Relaxed crystal structures

BaCl3 (R-3m), relaxed in PBE:
{"group": "R-3m", "cell": {"a": 6.475, "c": 9.001}, "sites": [["Ba", "3a", 0, 0, 0], ["Cl", "9e", 0.5, 0, 0]]}

BaCl3 (Pm-3m), no spin, relaxed in PBE:
{"group": "Pm-3m", "cell": {"a": 4.745}, "sites": [["Ba", "1a", 0, 0, 0], ["Cl", "3c", 0, 0.5, 0.5]]}

Na3Se (Pm-3m), relaxed in PBE:
{"group": "Pm-3m", "cell": {"a": 4.65}, "sites": [["Se", "1a", 0, 0, 0], ["Na", "3c", 0, 0.5, 0.5]]}
